Relaxed structures: Pnma BaCu2S2(101) on Fd-3m Ge(111)

1 cell of BaCu2S2(101) on 4 of Ge(111), with [010] along [10-1]; the film is strained by +0.3% and −0.1% in the plane and −0.1% along its normal. The learned potential PET-MAD placed the film on the substrate, for up to three pairs of terminations. DFT then relaxed up to 6 Å on each side of the interface, with the rest of the substrate held and the rest of the film rigid, and the same atoms of each slab alone.

The strained slab of Pnma BaCu2S2(101) alone (16 Ba, 32 Cu and 32 S atoms), relaxed in r2SCAN+rVV10:
80
Lattice="4.0008 0 0 0 13.8592 0 0 0 40.32" pbc="T T F"
S 0.452 8.535 6.862
S 0.452 2.367 7.002
Cu 2.453 7.739 7.505
Cu 2.452 2.059 7.843
Ba 2.453 10.745 7.795
Cu 0.451 0.406 8.083
Ba 0.452 4.872 8.709
S 2.451 13.468 8.983
Cu 0.452 8.37 9.295
S 2.452 7.077 9.689
S 0.452 10.522 10.347
S 2.452 3.389 10.681
Cu 2.451 11.902 10.795
Ba 0.452 0.852 11.101
Cu 2.451 5.564 11.492
Cu 0.452 3.926 11.95
Ba 2.454 8.75 12.26
Cu 0.45 11.542 12.534
S 0.45 6.171 12.682
S 2.452 12.906 12.94
S 0.453 2.375 13.738
Cu 2.455 1.188 13.931
S 0.454 9.93 14.302
Ba 2.453 4.532 14.669
Cu 0.454 7.339 14.718
Cu 2.456 9.966 15.477
Ba 0.457 12.769 15.524
S 2.454 7.374 15.888
Cu 0.456 2.256 16.264
S 2.455 1.073 16.454
S 0.454 4.399 17.252
S 2.456 11.131 17.506
Cu 2.453 5.755 17.658
Ba 0.453 8.553 17.939
Cu 2.451 13.405 18.273
Cu 0.454 11.628 18.773
Ba 2.454 2.622 19.117
Cu 0.45 5.414 19.391
S 0.45 0.043 19.539
S 2.452 6.777 19.797
S 0.453 10.106 20.595
Cu 2.455 8.919 20.788
S 0.454 3.802 21.159
Ba 2.453 12.263 21.526
Cu 0.454 1.211 21.575
Cu 2.456 3.838 22.334
Ba 0.457 6.641 22.381
S 2.454 1.246 22.745
Cu 0.456 9.987 23.121
S 2.455 8.803 23.311
S 0.454 12.13 24.109
S 2.456 5.003 24.363
Cu 2.453 13.486 24.515
Ba 0.453 2.425 24.796
Cu 2.451 7.277 25.131
Cu 0.454 5.5 25.63
Ba 2.454 10.352 25.974
Cu 0.45 13.145 26.248
S 0.45 7.773 26.396
S 2.452 0.649 26.654
S 0.453 3.978 27.452
Cu 2.455 2.791 27.645
S 0.454 11.533 28.017
Ba 2.453 6.135 28.384
Cu 0.454 8.942 28.432
Ba 0.455 0.529 29.189
Cu 2.455 11.532 29.25
S 2.455 8.99 29.615
Cu 0.455 3.827 29.942
S 2.455 2.666 30.097
S 0.454 5.896 30.953
Cu 2.456 7.358 31.269
S 2.454 12.62 31.357
Ba 0.452 10.136 31.749
Cu 2.449 1.234 31.985
Cu 0.45 13.562 32.181
Ba 2.454 4.186 32.763
Cu 0.454 7.203 32.92
S 0.451 1.759 33.132
S 2.457 8.088 33.468

The interface (16 Ba, 32 Cu, 56 Ge, 4 H and 32 S atoms), relaxed in r2SCAN+rVV10:
140
Lattice="4.0008 0 0 0 13.8592 0 0 0 64" pbc="T T F"
H 2.011 1.156 6.8
H 0.011 4.621 6.8
H 2.011 8.085 6.8
H 0.011 11.55 6.8
Ge 2.009 1.157 8.342
Ge 0.009 4.622 8.342
Ge 2.009 8.086 8.342
Ge 0.009 11.551 8.342
Ge 0.008 2.312 9.121
Ge 2.008 5.776 9.121
Ge 0.008 9.241 9.121
Ge 2.008 12.706 9.121
Ge 0.007 2.311 11.566
Ge 2.008 5.775 11.566
Ge 0.007 9.24 11.566
Ge 2.008 12.705 11.566
Ge 0.007 0 12.388
Ge 2.007 3.465 12.388
Ge 0.007 6.93 12.388
Ge 2.007 10.395 12.388
Ge 0 0 14.837
Ge 2 3.465 14.837
Ge 0 6.93 14.837
Ge 2 10.394 14.837
Ge 2 1.155 15.654
Ge 0 4.62 15.654
Ge 2 8.085 15.654
Ge 0 11.549 15.654
Ge 2 1.155 18.104
Ge 0 4.62 18.104
Ge 2 8.085 18.104
Ge 0 11.549 18.104
Ge 0 2.31 18.921
Ge 2 5.775 18.921
Ge 0 9.239 18.921
Ge 2 12.704 18.921
Ge 0 2.31 21.37
Ge 2 5.775 21.37
Ge 0 9.239 21.37
Ge 2 12.704 21.37
Ge 0 0 22.187
Ge 2 3.465 22.187
Ge 0 6.93 22.187
Ge 2 10.394 22.187
Ge 1.917 3.496 24.616
Ge 2.025 10.393 24.645
Ge 0.027 13.837 24.626
Ge 3.991 6.939 24.671
Ge 2.029 1.183 25.335
Ge 3.893 4.616 25.492
Ge 1.999 8.098 25.505
Ge 0.032 11.535 25.503
Ge 2.125 1.284 27.731
Ge 3.814 4.545 27.981
Ge 2.032 8.27 27.962
Ge 0.082 11.492 27.992
Ge 2.101 12.832 28.489
Ge 1.724 5.919 28.625
Ge 0.14 2.167 28.85
Ge 0.051 9.247 29.068
S 0.743 6.077 30.815
S 2.284 13.291 30.783
Cu 0.263 0.797 30.906
Cu 0.051 8.21 31.23
Ba 2.404 3.543 31.29
Cu 2.262 6.761 32.305
Ba 0.395 11.357 32.292
Cu 2.429 0.526 32.85
S 2.481 8.952 32.847
S 0.427 1.81 33.129
S 2.464 5.109 33.937
Cu 0.459 3.934 34.111
S 2.433 12.648 34.435
Ba 0.422 7.326 34.853
Cu 2.459 10.171 34.858
Cu 0.435 12.607 35.627
Ba 2.453 1.631 35.749
S 0.458 10.12 36.067
Cu 2.46 5.002 36.443
S 0.459 3.818 36.633
S 2.459 7.145 37.431
S 0.46 0.018 37.685
Cu 0.457 8.501 37.837
Ba 2.458 11.299 38.118
Cu 0.455 2.292 38.453
Cu 2.459 0.515 38.952
Ba 0.458 5.367 39.297
Cu 2.454 8.159 39.57
S 2.455 2.788 39.719
S 0.456 9.523 39.977
S 2.458 12.852 40.774
Cu 0.459 11.665 40.967
S 2.459 6.547 41.339
Ba 0.457 1.15 41.706
Cu 2.459 3.957 41.754
Cu 0.46 6.584 42.513
Ba 2.461 9.387 42.56
S 0.458 3.991 42.924
Cu 2.46 12.733 43.3
S 0.459 11.549 43.49
S 2.459 1.017 44.288
S 0.46 7.749 44.542
Cu 0.457 2.372 44.694
Ba 2.458 5.171 44.975
Cu 0.455 10.023 45.31
Cu 2.459 8.246 45.809
Ba 0.458 13.098 46.154
Cu 2.454 2.031 46.427
S 2.455 10.519 46.576
S 0.456 3.395 46.834
S 2.458 6.723 47.631
Cu 0.459 5.537 47.824
S 2.459 0.419 48.196
Ba 0.457 8.881 48.563
Cu 2.459 11.688 48.611
Cu 0.46 0.456 49.37
Ba 2.461 3.259 49.417
S 0.458 11.722 49.781
Cu 2.46 6.604 50.157
S 0.459 5.421 50.347
S 2.459 8.748 51.145
S 0.46 1.621 51.4
Cu 0.457 10.103 51.551
Ba 2.458 12.902 51.832
Cu 0.453 3.883 52.157
Cu 2.454 2.214 52.593
Ba 0.457 6.941 52.978
Cu 2.454 9.752 53.289
S 2.46 4.408 53.464
S 0.457 11.155 53.705
S 2.46 0.679 54.396
Cu 0.456 13.277 54.757
S 2.454 8.217 55.065
Ba 0.459 2.807 55.412
Cu 2.469 5.478 55.709
Cu 0.447 7.507 55.961
Ba 2.454 10.938 56.23
Cu 2.447 0.099 56.61
S 0.469 5.448 56.782
S 0.45 13.119 57.232

The strained slab of Pnma BaCu2S2(101) alone (16 Ba, 32 Cu and 32 S atoms), relaxed in r2SCAN+rVV10:
80
Lattice="4.0008 0 0 0 13.8592 0 0 0 40.32" pbc="T T F"
S 2.456 13.645 6.817
S 0.45 6.045 7.181
Cu 0.456 0.58 7.414
Ba 2.451 3.608 7.562
Cu 0.449 8.096 8.133
Cu 2.449 6.601 8.295
Ba 0.452 11.529 8.54
S 2.451 9.047 8.946
Cu 2.454 0.437 9.04
S 0.45 1.918 9.373
S 2.452 5.135 10.213
Cu 0.452 3.979 10.393
S 2.452 12.672 10.693
Cu 2.452 10.176 11.039
Ba 0.452 7.287 11.104
Cu 0.452 12.635 11.883
Ba 2.452 1.663 11.957
S 0.452 10.126 12.297
Cu 2.454 5.008 12.674
S 0.452 3.825 12.864
S 2.452 7.152 13.661
S 0.454 0.025 13.916
Cu 0.45 8.507 14.068
Ba 2.452 11.306 14.348
Cu 0.448 2.299 14.683
Cu 2.453 0.521 15.183
Ba 0.452 5.374 15.527
Cu 2.448 8.166 15.801
S 2.449 2.795 15.949
S 0.45 9.53 16.207
S 2.451 12.858 17.005
Cu 0.453 11.672 17.198
S 2.453 6.554 17.569
Ba 0.451 1.157 17.936
Cu 2.453 3.964 17.984
Cu 0.453 6.591 18.744
Ba 2.455 9.394 18.791
S 0.452 3.998 19.154
Cu 2.454 12.739 19.531
S 0.452 11.556 19.721
S 2.452 1.024 20.518
S 0.454 7.756 20.773
Cu 0.45 2.379 20.925
Ba 2.452 5.178 21.205
Cu 0.448 10.03 21.54
Cu 2.453 8.252 22.04
Ba 0.452 13.105 22.384
Cu 2.448 2.038 22.658
S 2.449 10.526 22.806
S 0.45 3.402 23.064
S 2.451 6.73 23.862
Cu 0.453 5.544 24.055
S 2.453 0.426 24.426
Ba 0.451 8.888 24.793
Cu 2.453 11.695 24.841
Cu 0.453 0.462 25.601
Ba 2.455 3.266 25.648
S 0.452 11.729 26.012
Cu 2.454 6.611 26.388
S 0.452 5.428 26.578
S 2.452 8.755 27.375
S 0.454 1.627 27.63
Cu 0.45 10.11 27.782
Ba 2.452 12.909 28.062
Cu 0.447 3.89 28.388
Cu 2.447 2.22 28.824
Ba 0.45 6.948 29.209
Cu 2.448 9.758 29.519
S 2.454 4.415 29.695
S 0.45 11.162 29.935
S 2.453 0.685 30.627
Cu 0.449 13.283 30.988
S 2.447 8.223 31.295
Ba 0.452 2.813 31.642
Cu 2.462 5.485 31.939
Cu 0.44 7.513 32.192
Ba 2.448 10.945 32.46
Cu 2.441 0.106 32.84
S 0.463 5.455 33.013
S 0.444 13.126 33.462

The interface (16 Ba, 32 Cu, 56 Ge, 4 H and 32 S atoms), relaxed in r2SCAN+rVV10:
140
Lattice="4.0008 0 0 0 13.8592 0 0 0 64.8" pbc="T T F"
H 2.011 1.156 6.666
H 0.011 4.621 6.666
H 2.011 8.085 6.666
H 0.011 11.55 6.666
Ge 2.009 1.157 8.207
Ge 0.009 4.622 8.207
Ge 2.009 8.086 8.207
Ge 0.009 11.551 8.207
Ge 0.008 2.312 8.987
Ge 2.008 5.776 8.987
Ge 0.008 9.241 8.987
Ge 2.008 12.706 8.987
Ge 0.007 2.311 11.432
Ge 2.008 5.775 11.432
Ge 0.007 9.24 11.432
Ge 2.008 12.705 11.432
Ge 0.007 0 12.254
Ge 2.007 3.465 12.254
Ge 0.007 6.93 12.254
Ge 2.007 10.395 12.254
Ge 0 0 14.703
Ge 2 3.465 14.703
Ge 0 6.93 14.703
Ge 2 10.394 14.703
Ge 2 1.155 15.52
Ge 0 4.62 15.52
Ge 2 8.085 15.52
Ge 0 11.549 15.52
Ge 2 1.155 17.97
Ge 0 4.62 17.97
Ge 2 8.085 17.97
Ge 0 11.549 17.97
Ge 0 2.31 18.786
Ge 2 5.775 18.786
Ge 0 9.239 18.786
Ge 2 12.704 18.786
Ge 0 2.31 21.236
Ge 2 5.775 21.236
Ge 0 9.239 21.236
Ge 2 12.704 21.236
Ge 0 0 22.053
Ge 2 3.465 22.053
Ge 0 6.93 22.053
Ge 2 10.394 22.053
Ge 1.997 3.398 24.478
Ge 3.997 6.967 24.508
Ge 3.997 13.811 24.512
Ge 1.997 10.381 24.568
Ge 3.997 4.628 25.129
Ge 1.997 1.086 25.354
Ge 1.997 8.072 25.429
Ge 3.997 11.531 25.429
Ge 3.993 4.599 27.51
Ge 1.994 0.953 27.832
Ge 1.993 7.994 27.945
Ge 3.994 11.525 27.935
Ge 3.994 2.289 28.286
Ge 1.993 5.522 28.562
Ge 3.994 9.217 28.782
Ge 1.994 12.586 28.944
S 3.993 2.918 30.469
Cu 1.992 3.995 30.655
Ba 3.991 6.535 30.976
Cu 3.991 9.769 31.228
Cu 1.989 12.27 31.34
S 1.991 8.745 31.786
S 3.989 12.111 32.383
S 1.989 4.877 32.894
Ba 3.988 2.078 33.294
Cu 1.989 7.169 33.63
Cu 3.989 5.327 34.082
Ba 1.988 10.347 34.301
Cu 3.988 12.983 34.631
S 3.989 7.656 34.816
S 1.988 0.443 35.038
S 3.989 3.765 35.873
Cu 1.989 2.618 36.045
S 3.989 11.359 36.416
Ba 1.987 5.962 36.783
Cu 3.989 8.769 36.832
Ba 3.991 0.34 37.638
Cu 1.989 11.396 37.591
S 1.988 8.803 38.002
Cu 3.99 3.685 38.378
S 1.988 2.502 38.568
S 3.988 5.829 39.366
S 1.99 12.561 39.62
Cu 1.986 7.184 39.772
Ba 3.988 9.983 40.053
Cu 1.984 0.976 40.388
Cu 3.989 13.057 40.887
Ba 1.988 4.051 41.231
Cu 3.984 6.843 41.505
S 3.985 1.472 41.653
S 1.986 8.207 41.912
S 3.987 11.535 42.709
Cu 1.989 10.349 42.902
S 3.989 5.231 43.274
Ba 1.987 13.693 43.641
Cu 3.989 2.64 43.689
Cu 1.989 5.267 44.448
Ba 3.991 8.071 44.495
S 1.988 2.675 44.859
Cu 3.99 11.416 45.235
S 1.988 10.233 45.425
S 3.988 13.56 46.223
S 1.99 6.433 46.477
Cu 1.986 1.056 46.629
Ba 3.988 3.855 46.91
Cu 1.984 8.707 47.245
Cu 3.989 6.929 47.744
Ba 1.988 11.782 48.088
Cu 3.984 0.715 48.362
S 3.985 9.203 48.51
S 1.986 2.079 48.769
S 3.987 5.407 49.566
Cu 1.989 4.221 49.759
S 3.989 12.962 50.131
Ba 1.987 7.565 50.498
Cu 3.989 10.371 50.546
Cu 1.989 12.998 51.305
Ba 3.991 1.942 51.352
S 1.988 10.406 51.716
Cu 3.99 5.288 52.092
S 1.988 4.105 52.282
S 3.99 7.381 53.195
S 1.99 0.278 53.304
Cu 1.981 8.823 53.433
Ba 3.987 11.649 53.684
Cu 1.982 2.559 54.026
Cu 3.984 0.751 54.604
Ba 1.987 5.678 55.044
Cu 3.979 8.87 55.078
S 3.987 3.026 55.216
S 1.981 9.792 55.634
Cu 1.986 12.009 56.337
S 3.985 13.144 56.489
Ba 1.984 1.584 57.2
Cu 3.989 4.221 57.327
S 1.992 4.624 58.074

The strained slab of Pnma BaCu2S2(101) alone (16 Ba, 32 Cu and 32 S atoms), relaxed in r2SCAN+rVV10:
80
Lattice="4.0008 0 0 0 13.8592 0 0 0 43.2" pbc="T T F"
S 3.979 3.15 7.588
Cu 1.978 3.535 8.266
Ba 3.978 6.203 8.464
S 1.978 8.511 9.179
Cu 3.978 9.631 9.321
S 3.98 11.858 10.011
S 1.979 4.767 10.451
Ba 3.98 2.117 10.61
Cu 1.979 12.746 10.569
Cu 1.975 7.018 11.062
Cu 3.98 5.231 11.633
Ba 1.979 10.002 11.968
Cu 3.979 12.832 12.2
S 1.98 0.412 12.443
S 3.977 7.516 12.362
S 3.979 3.642 13.381
Cu 1.979 2.517 13.571
S 3.98 11.258 13.943
Ba 1.978 5.861 14.31
Cu 3.98 8.667 14.358
Cu 1.98 11.294 15.117
Ba 3.982 0.238 15.164
S 1.979 8.702 15.528
Cu 3.981 3.584 15.904
S 1.979 2.401 16.094
S 3.979 5.727 16.892
S 1.98 12.459 17.146
Cu 1.977 7.083 17.298
Ba 3.978 9.882 17.579
Cu 1.975 0.874 17.914
Cu 3.979 12.956 18.413
Ba 1.978 3.95 18.757
Cu 3.975 6.742 19.031
S 3.976 1.371 19.18
S 1.977 8.105 19.438
S 3.978 11.434 20.235
Cu 1.979 10.248 20.428
S 3.98 5.13 20.8
Cu 3.98 2.539 21.215
Ba 1.978 13.591 21.167
Cu 1.98 5.166 21.974
Ba 3.982 7.969 22.021
S 1.979 2.574 22.385
Cu 3.981 11.315 22.761
S 1.979 10.132 22.951
S 3.979 13.458 23.749
S 1.98 6.331 24.003
Cu 1.977 0.954 24.155
Ba 3.978 3.753 24.436
Cu 1.975 8.605 24.771
Cu 3.979 6.828 25.27
Ba 1.978 11.681 25.614
Cu 3.975 0.613 25.888
S 3.976 9.101 26.037
S 1.977 1.977 26.295
S 3.978 5.306 27.092
Cu 1.979 4.119 27.285
S 3.98 12.861 27.657
Ba 1.978 7.463 28.024
Cu 3.98 10.27 28.072
Cu 1.98 12.897 28.831
Ba 3.982 1.841 28.878
S 1.979 10.305 29.242
Cu 3.981 5.187 29.618
S 1.979 4.003 29.808
S 3.98 7.28 30.721
S 1.98 0.176 30.83
Cu 1.971 8.721 30.959
Ba 3.978 11.548 31.21
Cu 1.973 2.457 31.552
Cu 3.975 0.65 32.13
Ba 1.977 5.576 32.57
Cu 3.97 8.769 32.604
S 3.977 2.925 32.742
S 1.972 9.691 33.16
Cu 1.977 11.908 33.863
S 3.975 13.043 34.015
Ba 1.975 1.482 34.726
Cu 3.98 4.119 34.853
S 1.983 4.522 35.6
